Relaxed structures: Sb on InAlP2(110)

The contact is strained to fit the semiconductor's face, in one or more orientations, and the learned potential PET-MAD chose the terminations. DFT then relaxed each cell, with the semiconductor's middle held.

A periodic cell with two interfaces (Al24In29P52Sb38), relaxed in r2SCAN:
143
Lattice="-8.0236 0 0 -4.0118 -11.384 0 -0.5224 -3.1041 41.1894" pbc="T T T"
In -10.03 -8.538 0
In -6.018 -8.538 0
P -8.024 -6.986 0
P -4.012 -6.986 0
In -6.018 -2.846 0
In -2.006 -2.846 0
P -8.024 -1.294 0
P -4.012 -1.294 0
Al -8.024 -11.384 2.006
Al -4.012 -11.384 2.006
P -10.029 -10.09 2.006
P -6.018 -10.09 2.006
Al -8.024 -5.692 2.006
Al -4.012 -5.692 2.006
P -6.018 -4.398 2.006
P -2.006 -4.398 2.006
In -10.03 -8.538 4.012
In -6.018 -8.538 4.012
P -8.024 -6.986 4.012
P -4.012 -6.986 4.012
In -6.018 -2.846 4.012
In -2.006 -2.846 4.012
P -8.024 -1.294 4.012
P -4.012 -1.294 4.012
Al -8.024 -11.384 6.018
Al -4.012 -11.384 6.018
P -10.029 -10.09 6.018
P -6.018 -10.09 6.018
Al -8.024 -5.692 6.018
Al -4.012 -5.692 6.018
P -6.018 -4.398 6.018
P -2.006 -4.398 6.018
P -8.034 -7.052 7.98
P -3.985 -7.048 7.967
In -6.032 -2.798 7.969
P -8.036 -1.281 8.03
P -4.014 -1.282 8.007
In -10.028 -8.611 8.092
In -6.001 -8.58 8.08
In -2.011 -2.868 8.091
P -6.044 -4.476 9.84
Al -8.051 -5.737 9.94
Al -4.045 -5.722 9.906
Al -8.05 -11.347 9.984
Al -3.914 -11.413 10.057
P -5.971 -10.174 10.098
P -2.026 -4.422 10.146
P -10.037 -9.983 10.259
P -3.915 -1.401 11.832
P -7.988 -7.114 11.869
P -4.276 -6.951 11.9
In -5.738 -3.132 11.924
P -7.764 -1.566 11.909
In -6.09 -8.792 12.23
In -1.877 -2.892 12.247
In -10.167 -8.301 12.405
Sb -8.62 -11.093 13.591
Sb -4.859 -5.239 13.699
Sb -7.712 -5.61 13.875
Sb -11.391 -11.764 14.123
Sb -5.569 -9.418 14.993
Sb -2.117 -3.001 15.091
Sb -10.251 -8.53 15.273
Sb -7.095 -11.752 15.923
Sb -7.434 -2.656 15.909
Sb -7.622 -7.594 15.952
In -3.014 -5.812 16.245
Sb -4.386 -12.226 18.093
Sb -4.492 -2.962 18.23
Sb -8.612 -9.732 18.326
Sb -8.617 -5.262 18.29
Sb -4.602 -7.327 18.358
Sb -1.844 -2.918 19.62
Sb -9.857 -12.139 19.65
Sb -6.06 -9.627 19.714
Sb -9.972 -7.421 19.749
Sb -5.862 -5.095 19.742
Sb -7.163 -7.568 21.802
Sb -7.192 -11.975 21.881
Sb -3.191 -9.754 21.874
Sb -3.212 -5.162 21.937
Sb -7.257 -2.869 21.966
Sb -8.568 -9.726 23.276
Sb -4.529 -7.499 23.297
Sb -8.592 -5.146 23.322
Sb -4.565 -2.862 23.316
Sb -4.563 -11.954 23.364
Sb -6.554 -12.961 26.517
Sb -10.519 -12.947 26.512
Sb -6.576 -7.276 26.526
Sb -2.471 -7.286 26.511
Sb -8.531 -9.312 26.845
Sb -4.53 -9.223 26.786
Sb -4.531 -3.585 26.783
Sb -8.532 -3.536 26.805
In -10.542 -11.725 29.068
In -6.528 -11.733 29.071
In -6.54 -6.033 29.068
In -2.511 -6.03 29.057
P -4.526 -10.135 29.198
P -4.527 -4.464 29.224
P -8.537 -4.437 29.225
P -8.534 -10.159 29.279
P -10.547 -13.205 31.136
P -6.533 -13.207 31.141
P -6.534 -7.509 31.139
P -2.521 -7.507 31.131
Al -8.539 -8.792 31.206
Al -4.528 -8.792 31.168
Al -8.54 -3.103 31.189
Al -4.528 -3.11 31.176
In -10.55 -11.651 33.147
In -6.534 -11.649 33.149
In -2.527 -5.959 33.147
P -8.543 -10.105 33.188
P -4.53 -10.097 33.166
In -6.533 -5.957 33.15
P -8.542 -4.413 33.178
P -4.53 -4.407 33.175
P -10.552 -13.194 35.172
P -6.54 -13.194 35.172
Al -8.546 -8.796 35.172
Al -4.534 -8.796 35.172
P -6.54 -7.502 35.172
P -2.528 -7.502 35.172
Al -8.546 -3.104 35.172
Al -4.534 -3.104 35.172
In -10.552 -11.642 37.178
In -6.54 -11.642 37.178
P -8.546 -10.09 37.178
P -4.534 -10.09 37.178
In -6.54 -5.95 37.178
In -2.528 -5.95 37.178
P -8.546 -4.398 37.178
P -4.534 -4.398 37.178
P -10.552 -13.194 39.183
P -6.54 -13.194 39.183
Al -8.546 -8.796 39.183
Al -4.534 -8.796 39.183
P -6.54 -7.502 39.183
P -2.528 -7.502 39.183
Al -8.546 -3.104 39.183
Al -4.534 -3.104 39.183

A periodic cell with two interfaces (Al24In28P52Sb34), relaxed in r2SCAN:
138
Lattice="-8.0236 0 0 -4.0118 -11.384 0 -2.3006 0.7373 39.812" pbc="T T T"
In -10.03 -8.538 0
In -6.018 -8.538 0
P -8.024 -6.986 0
P -4.012 -6.986 0
In -6.018 -2.846 0
In -2.006 -2.846 0
P -8.024 -1.294 0
P -4.012 -1.294 0
P -10.03 -10.09 2.006
P -6.018 -10.09 2.006
Al -8.024 -5.692 2.006
Al -4.012 -5.692 2.006
P -6.018 -4.398 2.006
P -2.006 -4.398 2.006
Al -8.024 0 2.006
Al -4.012 0 2.006
In -10.03 -8.538 4.012
In -6.018 -8.538 4.012
P -8.024 -6.986 4.012
P -4.012 -6.986 4.012
In -6.018 -2.846 4.012
In -2.006 -2.846 4.012
P -8.024 -1.294 4.012
P -4.012 -1.294 4.012
P -10.03 -10.09 6.018
P -6.018 -10.09 6.018
Al -8.024 -5.692 6.018
Al -4.012 -5.692 6.018
P -6.018 -4.398 6.018
P -2.006 -4.398 6.018
Al -8.024 0 6.018
Al -4.012 0 6.018
In -6.028 -8.529 8.005
P -8.043 -7.018 7.998
P -4.029 -6.992 8.015
In -1.997 -2.86 8.042
P -8.014 -1.321 8.005
P -4.006 -1.302 8.016
In -10.064 -8.57 8.072
In -6.003 -2.87 8.057
P -6.052 -10.038 10.023
Al -7.921 -5.735 9.991
Al -3.988 -5.711 10.019
P -9.968 -4.493 9.994
Al -8.153 -0.05 10.002
Al -4.043 0.047 9.981
P -10.117 -10.127 10.108
P -5.994 -4.354 10.123
P -7.74 -7.148 11.92
P -4.135 -1.386 11.865
P -3.819 -6.969 12.044
P -8.444 -1.365 11.996
In -9.834 -8.599 12.149
In -2.34 -3.192 12.121
In -5.71 -8.747 12.226
In -6.272 -2.746 12.162
Sb -4.923 -11.031 13.878
Sb -8.123 -5.796 14.049
Sb -3.409 -5.267 13.963
Sb -3.642 -0.644 14.235
Sb -5.962 -4.053 14.626
Sb -9.465 -9.845 14.698
Sb -7.317 -8.116 15.559
Sb -9.423 -3.498 17.512
Sb -5.344 -1.204 17.527
Sb -5.527 -10.286 17.631
Sb -5.462 -5.685 17.576
Sb -9.232 -7.918 17.667
Sb -4.056 -3.453 18.937
Sb -8.115 -10.374 19.01
Sb -8.005 -5.636 19.045
Sb -8.163 -1.318 19.018
Sb -4.559 -8.045 19.198
Sb -6.818 -3.308 21.13
Sb -10.735 -10.131 21.166
Sb -2.375 -1.173 21.165
Sb -6.597 -8.003 21.256
Sb -10.725 -5.7 21.261
Sb -5.374 -5.733 22.612
Sb -5.529 -1.135 22.558
Sb -5.191 -10.393 22.727
Sb -9.338 -3.429 22.654
Sb -9.671 -8.013 22.841
Sb -7.609 -0.954 24.513
Sb -12.068 -7.585 24.603
Sb -4.478 -3.386 25.242
Sb -10.432 -5.374 25.544
Sb -7.208 -10.257 25.906
Sb -6.973 -4.669 25.905
Sb -10.159 -10.435 26.122
In -8.15 -2.29 27.395
In -12.307 -7.871 27.578
In -8.124 -8.026 27.687
P -2.251 -0.515 27.698
P -6.296 -6.242 27.823
In -4.198 -2.144 27.75
P -10.213 -6.454 27.869
P -6.256 -0.664 28.043
P -12.355 -9.354 29.699
P -4.269 -3.717 29.746
P -8.337 -3.6 29.681
Al -6.304 -10.7 29.783
P -8.302 -9.39 29.826
Al -10.266 -4.993 29.784
Al -6.339 -4.93 29.796
Al -10.336 -10.633 29.909
In -12.335 -7.807 31.742
In -8.299 -7.796 31.793
P -10.314 -6.266 31.796
P -6.309 -6.237 31.791
In -8.328 -2.136 31.756
In -4.288 -2.141 31.755
P -6.313 -0.6 31.844
P -2.294 -0.579 31.797
Al -10.324 -10.647 33.794
Al -6.312 -10.647 33.794
P -12.33 -9.353 33.794
P -8.318 -9.353 33.794
Al -10.324 -4.955 33.794
Al -6.312 -4.955 33.794
P -8.318 -3.661 33.794
P -4.306 -3.661 33.794
In -12.33 -7.801 35.8
In -8.318 -7.801 35.8
P -10.324 -6.249 35.8
P -6.312 -6.249 35.8
In -8.318 -2.109 35.8
In -4.306 -2.109 35.8
P -10.324 -0.557 35.8
P -6.312 -0.557 35.8
Al -10.324 -10.647 37.806
Al -6.312 -10.647 37.806
P -12.33 -9.353 37.806
P -8.318 -9.353 37.806
Al -10.324 -4.955 37.806
Al -6.312 -4.955 37.806
P -8.318 -3.661 37.806
P -4.306 -3.661 37.806

A periodic cell with two interfaces (Al30In35P65Sb47), relaxed in r2SCAN:
177
Lattice="-8.0236 5.692 0 -4.0118 -11.384 0 -1.6359 -5.2724 40.2762" pbc="T T T"
In -6.018 -8.538 0
P -8.024 -6.986 0
P -4.012 -6.986 0
In -10.03 -2.846 0
In -6.018 -2.846 0
In -2.006 -2.846 0
P -8.024 -1.294 0
P -4.012 -1.294 0
In -6.018 2.846 0
P -8.024 4.398 0
Al -4.012 -11.384 2.006
P -6.018 -10.09 2.006
Al -8.024 -5.692 2.006
Al -4.012 -5.692 2.006
P -10.03 -4.398 2.006
P -6.018 -4.398 2.006
P -2.006 -4.398 2.006
Al -8.024 0 2.006
Al -4.012 0 2.006
P -6.018 1.294 2.006
In -6.018 -8.538 4.012
P -8.024 -6.986 4.012
P -4.012 -6.986 4.012
In -10.03 -2.846 4.012
In -6.018 -2.846 4.012
In -2.006 -2.846 4.012
P -8.024 -1.294 4.012
P -4.012 -1.294 4.012
In -6.018 2.846 4.012
P -8.024 4.398 4.012
Al -4.012 -11.384 6.018
P -6.018 -10.09 6.018
Al -8.024 -5.692 6.018
Al -4.012 -5.692 6.018
P -10.03 -4.398 6.018
P -6.018 -4.398 6.018
P -2.006 -4.398 6.018
Al -8.024 0 6.018
Al -4.012 0 6.018
P -6.018 1.294 6.018
P -12.022 -6.958 8.043
P -8.036 -7.004 8.021
P -4.012 -7.03 7.973
In -6.039 -2.834 8.029
In -1.963 -2.828 7.999
P -8.064 -1.337 7.993
P -3.996 -1.319 7.99
In -6.036 2.836 8.037
In -6.027 -8.562 8.067
In -10.046 -2.919 8.088
Al -4.024 -5.611 9.852
Al -8.04 -5.738 10.037
P -6.061 -4.393 10.025
P -1.965 -4.405 9.972
Al -8.043 -0.098 10.005
Al -3.98 0.002 9.956
P -6.037 1.187 9.978
Al -4.038 -11.395 10.079
P -6.004 -10.047 10.149
P -10.054 -4.422 10.174
P -4.014 -6.742 11.868
P -4.06 -1.346 11.887
In -10.06 -8.767 12.037
P -12.055 -7.172 12.016
P -8.032 -7.185 11.962
P -8.013 -1.502 11.985
In -2.099 -2.991 12.085
In -5.979 -3.04 12.217
In -10.177 -2.844 12.228
In -5.854 -8.613 12.34
Sb -3.922 -4.785 13.473
Sb -3.629 0.338 13.734
Sb -8.639 -5.675 13.928
Sb -8.245 -0.335 14.287
Sb -3.876 -9.282 14.369
Sb -11.492 -6.4 14.387
Sb -6.068 1.485 14.644
Sb -7.072 -2.659 15.593
Sb -7.3 -7.54 15.699
Sb -3.299 -6.17 15.909
Sb -3.108 -1.381 15.949
Sb -1.516 -4.345 17.193
Sb -9.512 -3.1 17.242
Sb -5.722 -5.771 17.382
Sb -5.897 -10.47 17.472
Sb -5.571 -0.956 17.457
Sb -9.442 -7.68 17.556
Sb -8.727 -0.753 18.885
Sb -4.713 -12.641 19.028
Sb -4.552 -7.832 19.02
Sb -8.161 -9.75 19.127
Sb -8.665 -5.259 19.062
Sb -4.41 -3.064 19.092
Sb -11.055 -5.382 20.787
Sb -6.753 -3.111 20.846
Sb -3.289 -5.75 20.904
Sb -2.85 -1.402 20.915
Sb -7.507 1.473 20.915
Sb -6.801 -7.561 20.961
Sb -9.814 -7.75 21.893
Sb -10.207 -2.242 22.366
Sb -6.076 -0.722 22.416
Sb -5.672 -5.149 22.524
Sb -1.811 -3.641 22.477
Sb -6.204 -9.631 22.947
Sb -8.448 -0.764 24.106
Sb -4.242 -8.075 24.369
Sb -9.617 -7.098 24.666
Sb -4.837 -2.222 24.887
Sb -7.482 -3.286 25.308
Sb -12.028 -8.425 25.374
Sb -7.806 -9.228 25.518
Sb -5.353 -11.559 26.02
Sb -5.247 -5.685 26.036
Sb -9.825 -11.19 26.124
Sb -10.976 -4.298 26.113
Sb -2.464 -4.937 26.467
In -3.555 -2.675 28.025
In -7.657 -2.383 28.02
In -11.527 -8.102 28.228
In -7.729 -8.019 28.205
P -9.661 -6.413 28.162
In -3.57 -8.316 28.309
P -5.552 -6.722 28.341
P -9.738 -0.863 28.32
P -5.635 -12.388 28.399
P -5.511 -0.987 28.373
P -7.649 -3.948 30.107
P -11.647 -9.716 30.194
P -7.659 -9.646 30.187
Al -9.62 -5.337 30.243
Al -9.633 -10.978 30.296
Al -5.673 -10.954 30.289
P -3.621 -9.757 30.349
Al -5.631 -5.246 30.25
P -3.642 -3.966 30.253
Al -9.682 0.42 30.307
In -11.65 -8.136 32.212
In -7.648 -8.129 32.237
P -5.659 -6.558 32.247
In -7.644 -2.468 32.194
In -7.658 -13.809 32.252
P -9.663 -12.274 32.279
P -5.648 -12.279 32.267
In -3.648 -8.103 32.264
P -9.642 -6.582 32.273
P -9.643 -0.898 32.277
Al -9.66 -10.964 34.258
Al -5.648 -10.964 34.258
P -11.665 -9.67 34.258
P -7.654 -9.67 34.258
P -3.642 -9.67 34.258
Al -9.66 -5.272 34.258
Al -5.648 -5.272 34.258
P -7.654 -3.978 34.258
P -3.642 -3.978 34.258
Al -9.66 0.42 34.258
In -7.654 -13.81 36.264
P -9.66 -12.258 36.264
P -5.648 -12.258 36.264
In -11.665 -8.118 36.264
In -7.654 -8.118 36.264
In -3.642 -8.118 36.264
P -9.66 -6.566 36.264
P -5.648 -6.566 36.264
In -7.654 -2.426 36.264
P -9.66 -0.874 36.264
Al -9.66 -10.964 38.27
Al -5.648 -10.964 38.27
P -11.665 -9.67 38.27
P -7.654 -9.67 38.27
P -3.642 -9.67 38.27
Al -9.66 -5.272 38.27
Al -5.648 -5.272 38.27
P -7.654 -3.978 38.27
P -3.642 -3.978 38.27
Al -9.66 0.42 38.27

A periodic cell with two interfaces (Al24In28P52Sb38), relaxed in r2SCAN:
142
Lattice="-8.0236 0 0 -4.0118 -11.384 0 -1.8112 -1.0204 41.6246" pbc="T T T"
In -10.03 -8.538 0
In -6.018 -8.538 0
P -8.024 -6.986 0
P -4.012 -6.986 0
In -6.018 -2.846 0
In -2.006 -2.846 0
P -8.024 -1.294 0
P -4.012 -1.294 0
Al -12.035 -11.384 2.006
Al -8.024 -11.384 2.006
P -10.029 -10.09 2.006
P -6.018 -10.09 2.006
Al -8.024 -5.692 2.006
Al -4.012 -5.692 2.006
P -6.018 -4.398 2.006
P -2.006 -4.398 2.006
In -10.03 -8.538 4.012
In -6.018 -8.538 4.012
P -8.024 -6.986 4.012
P -4.012 -6.986 4.012
In -6.018 -2.846 4.012
In -2.006 -2.846 4.012
P -8.024 -1.294 4.012
P -4.012 -1.294 4.012
Al -12.035 -11.384 6.018
Al -8.024 -11.384 6.018
P -10.029 -10.09 6.018
P -6.018 -10.09 6.018
Al -8.024 -5.692 6.018
Al -4.012 -5.692 6.018
P -6.018 -4.398 6.018
P -2.006 -4.398 6.018
In -10.031 -8.563 8.049
P -8.028 -7.029 7.972
P -4.014 -7.033 7.967
P -8.033 -1.311 8.011
P -4.006 -1.312 8.012
In -6.022 -8.571 8.068
In -6.02 -2.868 8.074
In -2.008 -2.867 8.056
Al -3.99 -5.754 9.945
Al -12.063 -11.366 9.988
Al -8.004 -11.369 9.989
P -10.032 -10.14 10.037
Al -8.052 -5.75 9.952
P -6.02 -4.506 10.048
P -2.01 -4.439 10.066
P -6.023 -10.039 10.153
P -3.918 -7.154 11.849
P -8.006 -1.425 11.836
P -4.045 -1.422 11.845
P -8.12 -7.138 11.867
In -6.026 -3.01 12.09
In -2.014 -2.908 12.127
In -10.025 -8.81 12.202
In -6.023 -8.524 12.277
Sb -8.534 -5.6 13.807
Sb -3.516 -5.598 13.769
Sb -7.985 -0.752 14.332
Sb -4.061 -0.752 14.343
Sb -10.03 -9.453 14.999
Sb -6.016 -9.189 15.049
Sb -6.025 -2.76 14.954
Sb -2.009 -2.588 15.048
Sb -8.141 -7.521 15.94
Sb -3.896 -7.504 15.902
Sb -9.915 -4.912 18.625
Sb -5.9 -11.727 18.651
Sb -9.912 -9.454 18.733
Sb -5.898 -7.138 18.736
Sb -5.951 -2.567 18.709
Sb -11.29 -11.714 20.123
Sb -7.253 -9.489 20.127
Sb -11.219 -7.151 20.123
Sb -7.283 -4.854 20.071
Sb -3.128 -2.625 20.09
Sb -4.549 -4.977 22.244
Sb -4.514 -9.418 22.341
Sb -8.903 -2.655 22.265
Sb -8.515 -11.536 22.352
Sb -8.605 -7.107 22.363
Sb -5.899 -2.642 23.51
Sb -5.927 -11.703 23.72
Sb -5.878 -7.146 23.725
Sb -9.898 -9.353 23.799
Sb -10.043 -4.889 23.789
Sb -4.945 -3.649 26.101
Sb -7.307 -5.151 26.81
Sb -7.724 -10.794 26.93
Sb -11.882 -10.8 26.954
Sb -1.776 -1.499 27.195
Sb -5.467 -7.368 27.312
Sb -5.744 -1.284 27.511
Sb -10.753 -6.317 27.7
In -7.926 -9.514 29.449
In -3.6 -4.121 29.426
In -7.701 -3.989 29.411
In -11.878 -9.689 29.58
P -9.998 -7.951 29.605
P -9.726 -2.396 29.614
P -5.84 -8.095 29.735
P -5.637 -2.494 29.748
P -7.828 -11.072 31.509
P -7.851 -5.43 31.531
P -11.803 -11.186 31.597
Al -9.875 -6.721 31.635
Al -5.83 -6.692 31.649
P -3.829 -5.408 31.625
Al -5.758 -1.051 31.643
Al -1.815 -1.026 31.573
In -11.832 -9.576 33.582
In -7.819 -9.58 33.575
P -9.825 -8.031 33.616
P -5.819 -8.026 33.618
In -7.845 -3.883 33.56
In -3.812 -3.856 33.612
P -9.839 -2.306 33.591
P -5.828 -2.338 33.63
P -11.841 -11.11 35.607
P -7.829 -11.11 35.607
Al -9.835 -6.712 35.607
Al -5.823 -6.712 35.607
P -7.829 -5.418 35.607
P -3.817 -5.418 35.607
Al -5.823 -1.02 35.607
Al -1.811 -1.02 35.607
In -11.841 -9.558 37.613
In -7.829 -9.558 37.613
P -9.835 -8.007 37.613
P -5.823 -8.007 37.613
In -7.829 -3.866 37.613
In -3.817 -3.866 37.613
P -9.835 -2.314 37.613
P -5.823 -2.314 37.613
P -11.841 -11.11 39.619
P -7.829 -11.11 39.619
Al -9.835 -6.712 39.619
Al -5.823 -6.712 39.619
P -7.829 -5.418 39.619
P -3.817 -5.418 39.619
Al -5.823 -1.02 39.619
Al -1.811 -1.02 39.619
